Relaxed surfaces of ZrPa2N3 (P-3m1)

Miller indices refer to the conventional cell with roughly a = 3.4 Å, c = 8.7 Å. A slab's termination, or an adsorbate's site, needn't be the most stable one. Unless it was free, the lattice is the bulk crystal's, which may come from another functional.

A (10-12) slab with NH added as an adsorbate (HN19Pa12Zr6), relaxed in RPBE with the first 24 atoms held:
38
Lattice="6.818 0 0 0 10.3729 0 0 0 20.4961" pbc="T T F"
N 0 3.504 6.418
N 3.409 3.504 6.418
N 0 10.334 6.548
N 3.409 10.334 6.548
Pa 1.705 1.719 6.558
Pa 5.114 1.719 6.558
Pa 1.705 5.305 6.609
Pa 5.114 5.305 6.609
N 0 7.03 6.619
N 3.409 7.03 6.619
Zr 1.705 8.677 6.826
Zr 5.114 8.677 6.826
Pa 0 0.083 9.042
Pa 3.409 0.083 9.042
N 1.705 1.825 8.998
N 5.114 1.825 8.998
Pa 0 3.568 8.954
Pa 3.409 3.568 8.954
N 1.705 5.409 8.983
N 5.114 5.409 8.983
Zr 0 7.012 8.998
Zr 3.409 7.012 8.998
N 1.705 8.615 9.013
N 5.114 8.615 9.013
N 0 3.774 11.242
Zr 1.728 5.347 11.155
Zr 5.089 5.347 11.155
N 3.409 6.936 11.404
N 0 6.995 11.368
Pa 1.738 8.656 11.396
Pa 5.08 8.656 11.396
N 0 10.163 11.386
N 3.409 3.687 11.459
N 3.409 0.105 11.592
Pa 1.67 1.94 11.574
Pa 5.149 1.941 11.574
N 6.816 1.866 13.134
H 0.005 0.994 13.69

A (10-12) slab with NH added as an adsorbate (HN19Pa12Zr6), relaxed in RPBE with the first 24 atoms held:
38
Lattice="6.818 0 0 0 10.3729 0 0 0 20.4961" pbc="T T F"
N 0 3.504 6.418
N 3.409 3.504 6.418
N 0 10.334 6.548
N 3.409 10.334 6.548
Pa 1.705 1.719 6.558
Pa 5.114 1.719 6.558
Pa 1.705 5.305 6.609
Pa 5.114 5.305 6.609
N 0 7.03 6.619
N 3.409 7.03 6.619
Zr 1.705 8.677 6.826
Zr 5.114 8.677 6.826
Pa 0 0.083 9.042
Pa 3.409 0.083 9.042
N 1.705 1.825 8.998
N 5.114 1.825 8.998
Pa 0 3.568 8.954
Pa 3.409 3.568 8.954
N 1.705 5.409 8.983
N 5.114 5.409 8.983
Zr 0 7.012 8.998
Zr 3.409 7.012 8.998
N 1.705 8.615 9.013
N 5.114 8.615 9.013
Zr 5.114 5.349 11.162
Zr 1.704 5.352 11.161
Pa 5.112 1.951 11.449
N 3.484 3.709 11.376
N 6.743 3.703 11.387
N 0.013 6.974 11.391
N 3.396 6.976 11.389
Pa 1.704 8.668 11.392
Pa 5.116 8.685 11.405
N 3.499 0.022 11.467
N 6.728 0.039 11.481
Pa 1.706 1.91 11.685
N 1.777 1.82 13.672
H 1.807 1.807 14.698

A (10-12) slab with NH2 added as an adsorbate (H2N19Pa12Zr6), relaxed in RPBE with the first 24 atoms held:
39
Lattice="6.818 0 0 0 10.3729 0 0 0 20.4961" pbc="T T F"
N 0 3.504 6.418
N 3.409 3.504 6.418
N 0 10.334 6.548
N 3.409 10.334 6.548
Pa 1.705 1.719 6.558
Pa 5.114 1.719 6.558
Pa 1.705 5.305 6.609
Pa 5.114 5.305 6.609
N 0 7.03 6.619
N 3.409 7.03 6.619
Zr 1.705 8.677 6.826
Zr 5.114 8.677 6.826
Pa 0 0.083 9.042
Pa 3.409 0.083 9.042
N 1.705 1.825 8.998
N 5.114 1.825 8.998
Pa 0 3.568 8.954
Pa 3.409 3.568 8.954
N 1.705 5.409 8.983
N 5.114 5.409 8.983
Zr 0 7.012 8.998
Zr 3.409 7.012 8.998
N 1.705 8.615 9.013
N 5.114 8.615 9.013
Zr 1.714 5.337 11.162
Zr 5.104 5.337 11.162
N 0 6.927 11.298
N 0 0.304 11.441
Pa 1.722 1.954 11.428
Pa 5.096 1.954 11.428
N 0 3.678 11.436
N 3.409 7.007 11.402
N 3.409 3.702 11.483
Pa 1.648 8.692 11.484
Pa 5.17 8.692 11.484
N 3.409 0.105 11.562
N -0.001 8.705 13.462
H 6.817 7.872 14.06
H 6.817 9.516 14.087

A (10-12) slab with NH2 added as an adsorbate (H2N19Pa12Zr6), relaxed in RPBE with the first 24 atoms held:
39
Lattice="6.818 0 0 0 10.3729 0 0 0 20.4961" pbc="T T F"
N 0 3.504 6.418
N 3.409 3.504 6.418
N 0 10.334 6.548
N 3.409 10.334 6.548
Pa 1.705 1.719 6.558
Pa 5.114 1.719 6.558
Pa 1.705 5.305 6.609
Pa 5.114 5.305 6.609
N 0 7.03 6.619
N 3.409 7.03 6.619
Zr 1.705 8.677 6.826
Zr 5.114 8.677 6.826
Pa 0 0.083 9.042
Pa 3.409 0.083 9.042
N 1.705 1.825 8.998
N 5.114 1.825 8.998
Pa 0 3.568 8.954
Pa 3.409 3.568 8.954
N 1.705 5.409 8.983
N 5.114 5.409 8.983
Zr 0 7.012 8.998
Zr 3.409 7.012 8.998
N 1.705 8.615 9.013
N 5.114 8.615 9.013
Zr 1.702 5.343 11.164
Zr 5.113 5.339 11.165
Pa 5.116 1.936 11.43
Pa 1.705 1.955 11.425
N 3.431 6.973 11.362
N 6.791 6.972 11.355
Pa 5.114 8.695 11.408
N 3.436 0.162 11.507
N 6.797 0.153 11.518
N 0.004 3.689 11.458
N 3.405 3.687 11.456
Pa 1.705 8.697 11.551
N 1.717 8.614 13.847
H 1.798 7.771 14.422
H 1.653 9.402 14.496
